Relaxed surfaces of PbO2 (I4/m)

Miller indices refer to the conventional cell with roughly a = 11.2 Å, c = 3.4 Å. A slab's termination, or an adsorbate's site, needn't be the most stable one. Unless it was free, the lattice is the bulk crystal's, which may come from another functional.

A (110) slab (16 O and 8 Pb atoms), relaxed in r2SCAN:
24
Lattice="3.3788 0 0 1.6894 7.9232 0 0 0 29.3982" pbc="T T F"
O 3.379 4.861 7.129
Pb 1.689 4.223 8.216
O 3.379 3.033 9.069
O 1.689 0.473 9.673
O 1.689 5.636 9.825
Pb 3.379 1.531 10.595
Pb 3.379 6.546 10.89
O 1.689 2.459 11.633
O 1.689 7.587 11.813
O 3.379 4.973 12.358
Pb 1.689 3.891 13.237
O 3.379 2.918 14.237
O 1.689 5.005 15.162
Pb 3.379 4.032 16.161
O 1.689 2.95 17.04
O 3.379 0.336 17.585
O 3.379 5.465 17.765
Pb 1.689 1.377 18.508
Pb 1.689 6.392 18.803
O 3.379 2.287 19.573
O 3.379 7.45 19.725
O 1.689 4.89 20.329
Pb 3.379 3.7 21.182
O 1.689 3.062 22.27

A (121) slab (32 O and 16 Pb atoms), relaxed in r2SCAN with the first 17 atoms held:
48
Lattice="8.1013 0 0 1.0569 9.3459 0 0 0 25.5582" pbc="T T F"
Pb 7.379 5.366 11.127
O 1.129 4.167 11.411
Pb 4.686 2.539 11.535
Pb 5.176 8.559 11.721
O 8.734 6.932 11.844
Pb 2.484 5.733 12.128
O 4.015 4.304 12.638
O 3.545 1.063 12.745
O 3.727 7.396 12.813
O 6.84 5.455 13.244
O 5.965 2.442 13.312
O 6.552 8.548 13.419
Pb 8.083 7.118 13.929
O 1.834 5.92 14.213
Pb 5.391 4.292 14.336
Pb 4.824 0.966 14.522
O 1.337 8.684 14.646
O 8.141 3.131 7.02
O 5.226 8.37 7.549
O 5.433 1.995 7.6
O 0.968 2.611 7.784
O 4.81 5.164 7.78
Pb 6.294 3.771 8.265
Pb 4.201 0.753 8.715
Pb 4.539 6.889 8.892
O 7.922 5.085 9.016
Pb 1.833 4.041 9.316
O 3.345 2.51 9.785
O 2.951 5.793 9.962
O 3.918 8.703 9.956
O 6.097 3.722 10.456
O 5.331 0.667 10.56
O 5.9 6.836 10.584
Pb 3.203 7.468 14.955
O 4.691 5.967 15.516
O 4.412 9.124 15.548
O 4.624 2.798 15.715
O 7.014 4.306 15.844
O 7.717 7.095 16.132
O 5.896 0.605 16.41
Pb 8.826 8.881 16.688
Pb 6.498 2.621 17.1
O 2.563 7.873 17.094
Pb 6.171 5.891 17.157
O 8.17 1.398 17.609
Pb 4.343 9.171 17.8
O 5.589 7.469 18.267
O 5.983 4.134 18.407

A (301) slab (40 O and 20 Pb atoms), relaxed in r2SCAN with the first 24 atoms held:
60
Lattice="9.4055 0 0 2.731 9.0003 0 0 0 26.1442" pbc="T T F"
Pb 6.886 7.406 11.182
Pb 5.25 1.594 11.417
O 3.817 5.057 12.242
O 9.95 5.204 12.221
Pb 8.176 3.957 12.539
O 6.858 5.662 12.499
O 5.178 7.876 12.471
O 3.458 1.988 12.606
Pb 2.14 3.693 12.566
O 7.869 8.775 12.633
O 9.771 2.446 12.883
O 6.499 2.593 12.863
Pb 5.065 6.056 13.687
Pb 3.43 0.244 13.923
O 1.996 3.707 14.747
O 8.129 3.854 14.727
Pb 6.356 2.607 15.044
O 5.037 4.312 15.005
O 3.357 6.526 14.977
O 1.638 0.638 15.111
Pb 9.724 2.343 15.072
O 6.048 7.424 15.139
O 7.95 1.096 15.389
O 4.678 1.243 15.368
O 8.974 1.586 6.317
O 4.14 7.708 6.919
O 7.292 7.792 7.175
O 8.624 1.349 7.449
O 6.941 4.615 7.405
O 10.454 8.612 7.475
Pb 5.76 6.426 7.587
Pb 2.453 6.843 7.708
O 3.996 5.15 7.949
O 10.126 5.721 7.897
Pb 8.643 8.529 8.585
Pb 6.976 3.206 8.894
O 6.803 1.245 9.716
O 5.699 6.372 9.758
O 2.472 6.664 9.881
O 4.296 0.217 9.952
Pb 10.061 5.357 10.021
Pb 3.961 5.091 10.109
O 8.723 7.04 10.115
O 5.261 3.387 10.189
O 8.375 3.935 10.315
O 2.183 3.813 10.368
Pb 3.261 4.71 16.233
Pb 4.41 7.937 16.5
O 6.319 2.494 17.225
O 9.526 2.297 17.278
Pb 7.85 0.919 17.488
Pb 4.555 1.112 17.503
O 3.419 2.934 17.581
O 1.675 4.974 17.723
O 4.221 6.134 17.682
O 2.544 8.313 17.683
O 2.819 0.059 17.945
O 8.905 8.981 18.342
Pb 1.567 2.99 18.766
Pb 2.529 6.55 19.036

A (301) slab (40 O and 20 Pb atoms), relaxed in r2SCAN with the first 24 atoms held:
60
Lattice="9.4055 0 0 2.731 9.0003 0 0 0 26.1442" pbc="T T F"
Pb 6.886 7.406 11.182
Pb 5.25 1.594 11.417
O 3.817 5.057 12.242
O 9.95 5.204 12.221
Pb 8.176 3.957 12.539
O 6.858 5.662 12.499
O 5.178 7.876 12.471
O 3.458 1.988 12.606
Pb 2.14 3.693 12.566
O 7.869 8.775 12.633
O 9.771 2.446 12.883
O 6.499 2.593 12.863
Pb 5.065 6.056 13.687
Pb 3.43 0.244 13.923
O 1.996 3.707 14.747
O 8.129 3.854 14.727
Pb 6.356 2.607 15.044
O 5.037 4.312 15.005
O 3.357 6.526 14.977
O 1.638 0.638 15.111
Pb 9.724 2.343 15.072
O 6.048 7.424 15.139
O 7.95 1.096 15.389
O 4.678 1.243 15.368
O 8.921 0.935 5.927
O 4.068 7.521 6.756
O 8.519 0.837 7.068
O 7.225 7.834 7.126
O 6.966 4.636 7.337
O 10.415 8.352 7.295
Pb 5.744 6.409 7.536
Pb 2.434 6.579 7.576
O 10.117 5.489 7.862
O 4.049 5.03 7.961
Pb 8.591 8.551 8.516
Pb 6.927 3.312 8.886
O 6.799 1.286 9.457
O 5.706 6.372 9.724
O 2.452 6.637 9.764
O 4.31 0.24 9.972
Pb 10.048 5.345 10.015
O 8.704 7.038 10.039
Pb 3.956 5.108 10.12
O 5.281 3.407 10.236
O 8.361 3.932 10.314
O 2.189 3.817 10.377
Pb 3.26 4.711 16.235
Pb 4.409 7.938 16.502
O 6.319 2.494 17.225
O 9.525 2.299 17.278
Pb 7.85 0.92 17.489
Pb 4.555 1.113 17.504
O 3.417 2.935 17.581
O 1.674 4.976 17.725
O 4.221 6.135 17.682
O 2.543 8.313 17.683
O 2.819 0.059 17.946
O 8.905 8.982 18.343
Pb 1.566 2.991 18.768
Pb 2.529 6.551 19.039

A (211) slab (32 O and 16 Pb atoms), relaxed in r2SCAN with the first 16 atoms held:
48
Lattice="8.1013 0 0 -1.0569 9.3459 0 0 0 25.5176" pbc="T T F"
O 1.784 9.299 10.701
O -0.28 4.263 11.295
O 6.62 6.836 11.421
O 4.556 1.799 12.015
O 4.727 4.931 12.136
O 3.734 7.879 12.08
Pb 0.37 6.056 12.375
Pb 3.277 3.44 12.705
Pb 3.415 0.065 12.813
Pb 5.265 6.795 13.143
O 1.901 4.973 13.437
O 0.909 7.92 13.381
O 2.136 1.706 13.503
O 7.117 6.016 14.097
O 5.915 8.588 14.223
O 3.852 3.552 14.817
Pb 3.688 5.776 7.162
O 2.747 9.051 7.301
O 2.961 0.659 7.652
O 2.376 7.756 7.907
O 2.387 4.271 7.951
O 7.348 5.075 8.646
O 4.427 6.211 9.214
Pb 1.071 4.529 9.513
O 5.333 0.243 9.578
Pb 3.653 1.731 9.596
O 5.451 3.007 9.726
Pb 3.168 7.76 10.029
Pb 5.96 5.055 10.248
O 1.656 6.271 10.61
O 2.367 3.13 10.675
Pb 6.586 1.476 10.959
Pb 0.106 2.029 14.559
O 4.325 0.376 14.843
O 3.979 6.58 14.907
Pb -0.324 7.796 15.27
Pb 2.467 5.091 15.489
O 1.242 0.498 15.792
Pb 3.039 1.774 15.921
O 1.359 3.262 15.94
Pb 4.564 8.322 16.005
O 1.208 6.64 16.304
O 6.389 7.776 16.871
O 3.259 5.095 17.611
O 3.249 8.58 17.566
O 3.731 2.846 17.866
O 2.888 3.8 18.216
Pb 1.947 7.075 18.355

A (411) slab (40 O and 20 Pb atoms), relaxed in r2SCAN with the first 24 atoms held:
60
Lattice="9.4055 0 0 -4.5517 10.6494 0 0 0 24.7019" pbc="T T F"
O 0.545 2.627 10.437
O 3.817 2.596 10.583
O 8.319 0.446 10.993
O 2.186 0.415 11.139
Pb 2.519 9.397 11.445
O 5.279 -0.001 11.476
O 4.228 8.025 11.451
Pb 8.176 2.504 11.718
Pb 2.14 2.44 11.976
O 5.037 4.944 12.218
Pb 3.245 6.196 12.248
O 1.536 7.569 12.242
O -1.276 4.529 12.555
O 1.996 4.498 12.7
O 6.499 2.348 13.111
O 0.366 2.317 13.257
Pb 5.25 0.65 13.563
O 3.458 1.901 13.594
O 2.407 9.927 13.569
Pb 6.356 4.406 13.836
Pb 0.319 4.342 14.093
O 3.216 6.846 14.335
Pb 1.424 8.098 14.366
O -0.284 9.47 14.36
O 7.531 4.183 6.849
O 4.717 6.988 7.132
Pb 6.012 5.449 7.307
Pb -2.228 9.424 7.344
Pb 1.485 9.43 7.617
O 8.59 1.167 7.91
Pb 6.997 2.441 8.129
O 5.111 3.661 8.07
O 2.316 0.768 8.286
O 5.641 0.815 8.419
O -0.463 9.285 8.708
O -3.796 9.243 8.9
Pb 4.431 7.525 9.342
O 6.098 6.052 9.378
O 2.597 8.733 9.351
Pb 0.539 0.66 9.53
Pb 3.938 0.52 9.811
O 6.907 3.164 10.136
O 3.38 5.701 10.091
Pb 5.033 4.276 10.188
O 6.159 6.44 14.605
O 0.169 6.466 14.891
O 4.743 4.121 15.349
O -1.458 4.366 15.384
Pb 3.241 2.603 15.599
O 5.066 1.138 15.72
O 1.718 4.001 15.674
Pb 4.469 6.186 16.067
Pb -1.644 6.48 16.073
Pb -0.673 10.121 16.393
O 1.831 8.899 16.481
O 2.466 0.969 16.69
O -1.035 8.273 17.138
O 1.943 7.773 17.346
O 6.18 6.321 17.412
O 1.742 8.058 18.537

A (100) slab (16 O and 8 Pb atoms), relaxed in r2SCAN:
24
Lattice="3.3788 0 0 0 11.2051 0 0 0 24.6992" pbc="T T F"
O 0 1.868 6.919
Pb 1.689 1.974 8.165
O 1.689 10.897 8.473
O 1.689 8.21 8.698
O 1.689 4.11 8.946
Pb 0 9.622 8.851
O 0 1.917 9.695
Pb 0 3.98 10.312
O 0 6.161 10.559
Pb 1.689 7.473 10.851
O 0 8.939 10.884
O 1.689 3.905 11.732
O 1.689 7.3 12.967
O 0 2.266 13.815
Pb 1.689 3.732 13.848
O 0 5.044 14.141
Pb 0 7.225 14.387
O 0 9.288 15.004
Pb 0 1.584 15.848
O 1.689 7.095 15.754
O 1.689 2.995 16.001
O 1.689 0.308 16.226
Pb 1.689 9.231 16.534
O 0 9.337 17.78

A (121) slab (32 O and 16 Pb atoms), relaxed in r2SCAN:
48
Lattice="8.1013 0 0 1.0569 9.3459 0 0 0 25.1947" pbc="T T F"
O 4.711 6.584 7.126
O 4.911 0.248 7.195
O 4.453 3.328 7.38
O 7.926 1.043 7.694
Pb 5.937 1.903 7.951
Pb 4.672 8.332 8.251
Pb 4.001 5.043 8.443
O 7.278 3.514 8.688
Pb 1.051 2.205 8.89
O 2.66 0.753 9.27
O 2.285 3.918 9.411
O 3.313 6.873 9.464
O 5.506 1.9 10.098
O 5.716 8.277 10.14
O 5.178 5.034 10.267
Pb 6.694 3.601 10.761
O 0.485 2.396 10.966
Pb 3.965 0.79 11.086
Pb 4.495 6.817 11.292
O 8.025 5.178 11.45
Pb 1.791 4.018 11.62
O 3.337 2.593 12.14
O 2.984 5.68 12.324
O 3.914 8.664 12.289
O 5.244 0.682 12.905
O 6.174 3.665 12.871
O 5.822 6.752 13.054
Pb 7.367 5.328 13.575
O 1.133 4.168 13.745
Pb 4.663 2.529 13.903
Pb 5.194 8.556 14.108
O 8.673 6.949 14.228
Pb 2.465 5.745 14.434
O 3.98 4.312 14.928
O 3.442 1.069 15.055
O 3.652 7.446 15.097
O 5.845 2.473 15.731
O 6.873 5.428 15.784
O 6.498 8.593 15.925
Pb 8.108 7.14 16.305
O 1.88 5.832 16.507
Pb 5.157 4.303 16.752
Pb 4.486 1.014 16.944
Pb 3.222 7.443 17.243
O 1.232 8.303 17.5
O 4.705 6.018 17.815
O 4.247 9.098 18
O 4.447 2.762 18.069

A (310) slab (24 O and 12 Pb atoms), relaxed in r2SCAN:
36
Lattice="3.3788 0 0 1.6894 17.7167 0 0 0 25.2191" pbc="T T F"
O 3.379 1.217 7.398
O 1.689 10.659 7.861
O 3.379 5.393 8.297
Pb 1.689 1.019 8.645
O 3.379 8.062 8.623
Pb 1.689 6.741 8.767
Pb 3.379 10.325 9.067
O 1.689 2.99 9.538
O 3.379 0.29 9.899
Pb 3.379 4.186 10.206
O 1.689 9.723 10.478
O 3.379 12.037 10.545
O 1.689 5.598 10.587
O 3.379 15.901 11.47
Pb 1.689 11.446 11.784
Pb 1.689 17.238 11.916
O 3.379 3.392 12.158
O 1.689 0.808 12.436
O 1.689 13.366 12.783
O 3.379 10.781 13.061
Pb 3.379 14.653 13.303
Pb 1.689 2.728 13.435
O 1.689 15.99 13.749
O 1.689 8.576 14.633
O 3.379 2.137 14.674
O 1.689 4.45 14.741
Pb 3.379 9.988 15.013
O 3.379 13.884 15.32
O 1.689 11.184 15.681
Pb 3.379 3.848 16.152
Pb 1.689 7.432 16.452
O 3.379 6.111 16.596
Pb 1.689 13.154 16.574
O 3.379 8.781 16.923
O 1.689 3.515 17.358
O 3.379 12.956 17.821

A (130) slab (24 O and 12 Pb atoms), relaxed in r2SCAN:
36
Lattice="3.3788 0 0 1.6894 17.7167 0 0 0 25.3026" pbc="T T F"
O 1.689 17.597 7.017
O 1.689 2.736 8.014
O 3.379 7.798 8.029
Pb 1.689 0.475 8.122
Pb 1.689 6.682 8.626
O 3.379 5.243 8.794
O 3.379 16.167 9.237
Pb 3.379 3.152 9.328
O 3.379 1.009 9.552
Pb 1.689 15.057 9.959
O 3.379 13.667 10.27
O 1.689 3.573 10.708
O 1.689 7.169 10.734
O 3.379 9.734 11.913
Pb 3.379 7.509 12.077
O 1.689 15.056 12.104
Pb 3.379 13.671 12.544
O 1.689 12.301 12.645
O 3.379 5.416 12.658
Pb 1.689 4.045 12.758
O 3.379 2.661 13.198
Pb 1.689 10.208 13.226
O 1.689 7.983 13.39
O 3.379 10.548 14.569
O 3.379 14.144 14.595
O 1.689 4.05 15.032
Pb 3.379 2.66 15.343
O 1.689 16.708 15.751
Pb 1.689 14.564 15.974
O 1.689 1.55 16.066
O 1.689 12.474 16.509
Pb 3.379 11.034 16.676
Pb 3.379 17.241 17.181
O 1.689 9.919 17.273
O 3.379 14.98 17.289
O 3.379 0.12 18.286

A (210) slab (40 O and 20 Pb atoms), relaxed in r2SCAN:
60
Lattice="3.3788 0 0 0 25.0553 0 0 0 29.2982" pbc="T T F"
O 0 2.185 7.274
Pb 1.689 1.91 8.503
O 0 6.535 8.707
O 1.689 11.693 9.39
O 1.689 3.846 9.487
Pb 1.689 7.762 9.47
O 0 1.101 9.716
O 0 9.058 9.684
O 1.689 19.783 9.736
Pb 0 4.952 10.303
Pb 0 11.216 10.558
O 1.689 6.229 10.98
Pb 0 19.447 10.956
O 1.689 23.839 11.057
Pb 0 0.05 11.604
O 1.689 10.41 11.84
O 0 3.863 12.127
O 1.689 18.549 12.101
O 0 21.283 12.082
O 0 12.681 12.245
O 1.689 1.279 12.294
Pb 1.689 22.448 12.837
Pb 1.689 3.136 13.332
O 0 23.761 13.349
Pb 1.689 11.927 13.413
O 0 16.319 13.508
Pb 1.689 17.619 14.044
O 0 2.616 14.618
O 0 11.104 14.568
O 1.689 13.71 14.63
O 1.689 4.901 14.68
O 0 18.862 14.669
O 1.689 21.468 14.731
Pb 0 14.953 15.254
O 1.689 16.253 15.791
O 1.689 8.811 15.949
Pb 0 20.645 15.885
Pb 0 4.38 15.966
Pb 0 10.124 16.461
O 0 6.238 17.004
O 1.689 19.891 17.053
O 1.689 3.654 17.171
O 1.689 11.289 17.216
O 0 14.023 17.198
O 0 22.161 17.458
Pb 1.689 7.466 17.694
O 0 8.733 18.241
O 0 1.288 18.319
Pb 1.689 13.125 18.342
Pb 1.689 21.356 18.74
Pb 1.689 2.565 18.995
O 1.689 6.415 19.583
O 0 12.789 19.562
O 1.689 23.514 19.615
O 0 3.671 19.812
Pb 0 24.81 19.829
O 0 20.879 19.908
O 1.689 0.981 20.591
Pb 0 5.606 20.795
O 1.689 5.332 22.024

A (120) slab (40 O and 20 Pb atoms), relaxed in r2SCAN:
60
Lattice="3.3788 0 0 0 25.0553 0 0 0 27.961" pbc="T T F"
O 0 6.617 6.965
O 0 24.212 7.021
Pb 1.689 5.745 7.884
O 1.689 1.995 8.004
Pb 1.689 24.829 8.116
O 0 4.466 8.552
Pb 0 2.455 9.33
O 1.689 22.821 9.28
O 0 0.286 9.553
O 1.689 14.401 9.572
O 1.689 6.798 9.768
Pb 0 21.917 10.236
Pb 0 13.433 10.379
O 0 9.41 10.528
O 1.689 2.922 10.665
O 1.689 12.044 10.827
O 1.689 20.596 10.81
Pb 0 7.224 11.08
Pb 1.689 10.086 11.721
O 0 5.262 11.94
O 1.689 7.953 12.294
O 0 14.315 12.351
O 0 22.288 12.356
Pb 1.689 3.974 12.529
O 0 10.682 13.013
Pb 1.689 21.006 13.021
O 1.689 17.032 13.114
O 0 2.832 13.317
O 0 19.69 13.431
Pb 1.689 14.858 13.63
Pb 0 17.713 14.331
O 1.689 12.882 14.53
O 1.689 4.685 14.644
O 0 15.54 14.847
Pb 0 11.566 14.94
O 1.689 21.89 14.948
Pb 0 3.542 15.432
O 1.689 10.284 15.605
O 1.689 18.257 15.61
O 0 24.619 15.667
O 1.689 2.255 16.021
Pb 0 22.486 16.24
Pb 1.689 0.293 16.881
O 0 20.527 17.134
O 0 11.976 17.151
O 0 4.595 17.296
O 1.689 23.161 17.433
Pb 1.689 19.139 17.582
Pb 1.689 10.655 17.725
O 0 0.719 18.193
O 1.689 7.23 18.408
O 0 18.171 18.389
Pb 1.689 5.061 18.631
O 0 9.75 18.681
O 1.689 3.051 19.409
Pb 0 7.743 19.845
O 0 5.521 19.957
Pb 0 1.772 20.077
O 1.689 8.36 20.94
O 1.689 0.899 20.996
